Relaxed structures: Pca21 HfO2(100) on I4/mmm Ba4Sb2O(001)

1 cell of HfO2(100) on 1 of Ba4Sb2O(001), with [001] along [010]; the film is strained by +4.7% and +4.2% in the plane and −2.9% along its normal. The learned potential PET-MAD placed the film on the substrate, for up to three pairs of terminations. DFT then relaxed up to 6 Å on each side of the interface, with the rest of the substrate held and the rest of the film rigid, and the same atoms of each slab alone.

The interface (12 Ba, 14 Hf, 31 O and 6 Sb atoms), relaxed in r2SCAN+rVV10:
63
Lattice="5.2513 0 0 0 5.2513 0 0 0 57.6" pbc="T T F"
Ba 0 0.003 6.824
Sb 2.627 2.626 7.39
O 0.005 0.003 9.459
Ba 2.623 0 9.808
Ba 0.003 2.629 9.81
Sb 2.626 2.626 12.445
Ba 0 0 13.044
Ba 2.626 2.626 15.944
Sb 0 0 16.544
Ba 2.626 0 19.052
Ba 0 2.626 19.052
O 2.626 2.626 19.052
Sb 0 0 21.56
Ba 2.626 2.626 22.16
Ba 0 0 25.059
Sb 2.626 2.626 25.659
O 0.003 5.251 28.024
Ba 2.628 0.003 28.133
Ba 5.25 2.626 28.133
Sb 2.624 2.634 30.682
Ba 0.021 5.235 31.202
O 4.105 1.138 33.344
O 1.162 4.078 33.495
Hf 2.646 2.602 33.807
Hf 5.193 0.01 34.609
O 1.537 1.402 35.033
O 3.807 3.735 34.985
O 4.066 1.212 36.039
O 0.808 4.371 36.288
Hf 2.314 0.495 36.841
Hf 4.738 2.971 37.015
O 3.089 4.016 37.637
O 0.922 1.59 37.974
O 3.471 1.602 38.383
O 0.326 4.002 38.792
Hf 2.162 2.967 39.323
Hf 4.793 0.501 39.643
O 2.939 4.704 40.178
O 0.84 1.911 40.675
O 3.466 1.912 40.83
O 0.315 4.704 41.326
Hf 2.169 0.501 41.86
Hf 4.789 2.968 42.182
O 2.953 4.003 42.713
O 0.836 1.541 43.212
O 3.462 1.54 43.367
O 0.326 4.002 43.865
Hf 2.162 2.967 44.397
Hf 4.793 0.501 44.717
O 2.939 4.704 45.252
O 0.828 1.882 45.652
O 3.489 1.894 46.075
O 0.451 4.695 46.388
Hf 2.081 0.471 47.032
Hf 4.85 3.004 47.164
O 3.484 4.447 47.821
O 1.18 2.077 48.084
O 4.097 2.316 49.026
O 1.385 5.005 49.025
Hf 2.885 3.83 49.757
Hf 0.343 1.242 49.884
O 4.167 5.104 50.563
O 1.602 2.52 50.725

The strained slab of Pca21 HfO2(100) alone (14 Hf and 28 O atoms), relaxed in r2SCAN+rVV10:
42
Lattice="5.2513 0 0 0 5.2513 0 0 0 30.72" pbc="T T F"
O 4.24 0.895 6.66
O 1.561 3.57 6.839
Hf 2.988 2.162 7.502
Hf 0.278 4.835 7.628
O 1.478 1.102 8.366
O 4.034 3.651 8.356
O 3.804 1.344 9.304
O 0.861 4.235 9.568
Hf 2.215 0.425 10.225
Hf 4.707 2.956 10.341
O 3.084 3.989 10.99
O 0.851 1.538 11.311
O 3.443 1.552 11.732
O 0.328 3.982 12.13
Hf 2.164 2.947 12.662
Hf 4.795 0.481 12.981
O 2.942 4.684 13.517
O 0.842 1.891 14.013
O 3.468 1.893 14.168
O 0.317 4.684 14.665
Hf 2.171 0.481 15.198
Hf 4.791 2.949 15.52
O 2.955 3.983 16.052
O 0.838 1.521 16.55
O 3.464 1.521 16.705
O 0.328 3.982 17.204
Hf 2.164 2.947 17.735
Hf 4.795 0.481 18.055
O 2.942 4.684 18.59
O 0.83 1.862 18.99
O 3.491 1.874 19.413
O 0.453 4.676 19.726
Hf 2.083 0.451 20.371
Hf 4.852 2.985 20.503
O 3.486 4.427 21.16
O 1.182 2.058 21.422
O 4.099 2.296 22.364
O 1.387 4.986 22.363
Hf 2.887 3.811 23.095
Hf 0.344 1.222 23.223
O 4.169 5.085 23.901
O 1.604 2.501 24.063
